Relaxed surfaces of Ca2BeZn3P4 (P-3m1)

Miller indices refer to the conventional cell with roughly a = 7.9 Å, c = 6.7 Å. A slab's termination, or an adsorbate's site, needn't be the most stable one. Unless it was free, the lattice is the bulk crystal's, which may come from another functional.

A (0001) slab (4 Be, 8 Ca, 16 P and 12 Zn atoms), relaxed in r2SCAN:
40
Lattice="7.9015 0 0 -3.9507 6.8429 0 0 0 26.8537" pbc="T T F"
Zn 0 2.276 7.769
Be 3.951 2.281 7.842
Zn -1.98 5.705 7.769
Zn 1.98 5.705 7.769
P 2.062 1.191 8.1
P 5.839 1.191 8.1
P 3.951 4.461 8.1
P 0 4.562 8.141
Ca 0 0 10.048
Ca 3.951 0.009 10.048
Ca 1.983 3.417 10.048
Ca 5.918 3.417 10.048
P 0 2.369 11.846
P -1.899 5.658 11.846
P 1.899 5.658 11.846
P 3.951 2.281 11.926
Zn 1.968 1.136 12.53
Zn 5.933 1.136 12.53
Zn 3.951 4.57 12.53
Be 0 4.562 12.57
Zn 0 2.272 14.324
Be 3.951 2.281 14.284
Zn -1.983 5.707 14.324
Zn 1.983 5.707 14.324
P 0 4.562 14.928
P 2.052 1.184 15.007
P 5.85 1.184 15.007
P 3.951 4.474 15.007
Ca 0 0 16.806
Ca -1.967 3.426 16.805
Ca 1.967 3.426 16.805
Ca 0 6.834 16.805
P 3.951 2.281 18.712
P 0 2.381 18.754
P -1.888 5.652 18.754
P 1.888 5.652 18.754
Be 0 4.562 19.012
Zn 1.971 1.138 19.085
Zn 5.93 1.138 19.085
Zn 3.951 4.567 19.085

A (02-21) slab (8 Be, 16 Ca, 32 P and 24 Zn atoms), relaxed in r2SCAN:
80
Lattice="7.9015 0 0 -3.9507 15.1625 0 0 0 26.0153" pbc="T T F"
Zn 0 9.306 7.943
P 3.951 0.426 7.995
Be 3.951 9.305 8.049
Zn 2.032 1.683 8.068
Zn 5.87 1.683 8.068
P -2.053 8.177 8.114
P 2.053 8.177 8.114
P 0 0.53 8.375
Ca 3.951 6.087 8.413
P 3.951 11.406 8.445
Ca -1.99 13.583 8.389
Ca 1.99 13.583 8.389
Ca 0 6.06 8.452
P 2.074 3.938 8.621
P 5.827 3.938 8.621
P 0 11.526 8.62
Zn 0 2.895 9.421
Zn -2.004 10.454 9.43
Zn 2.004 10.454 9.43
Be 3.951 3.107 9.483
Zn 3.951 0.177 10.414
Zn -1.97 7.763 10.528
Zn 1.97 7.763 10.528
Be 0 0.186 10.61
P -2.034 14.227 11.216
P 2.034 14.227 11.216
P 0 6.598 11.328
P 3.951 6.691 11.285
Ca 1.962 4.502 11.483
Ca 5.939 4.502 11.483
Ca 0 12.08 11.505
Ca 3.951 12.086 11.462
P 3.951 2.394 11.578
P 0 2.313 11.708
P -2.068 9.911 11.761
P 2.068 9.911 11.761
Zn 1.991 1.235 12.402
Zn 5.91 1.235 12.402
Zn 0 8.827 12.407
Be 3.951 8.78 12.4
Be 0 6.243 13.615
Zn 3.951 6.197 13.608
Zn -1.96 13.788 13.614
Zn 1.96 13.788 13.614
P 1.883 5.112 14.254
P 6.018 5.112 14.254
P 3.951 12.711 14.307
P 0 12.629 14.437
Ca 3.951 2.943 14.51
Ca -1.989 10.521 14.532
Ca 1.989 10.521 14.532
Ca 0 2.937 14.554
P 0 8.332 14.731
P 3.951 8.426 14.687
P 1.917 0.796 14.799
P 5.985 0.796 14.799
Be 3.951 14.838 15.405
Zn 1.98 7.26 15.487
Zn 5.921 7.26 15.487
Zn 0 14.847 15.601
Be 0 11.916 16.533
Zn 1.947 4.569 16.585
Zn 5.954 4.569 16.585
Zn 3.951 12.128 16.595
P 3.951 3.497 17.396
P -1.876 11.085 17.394
P 1.876 11.085 17.394
Ca 1.961 1.44 17.626
Ca 5.94 1.44 17.626
P 0 3.617 17.57
Ca 0 8.936 17.602
Ca 3.951 8.963 17.563
P 3.951 14.493 17.64
P 1.897 6.846 17.901
P 6.004 6.846 17.901
Zn -1.919 13.34 17.948
Zn 1.919 13.34 17.948
Be 0 5.718 17.966
P 0 14.597 18.02
Zn 3.951 5.718 18.072
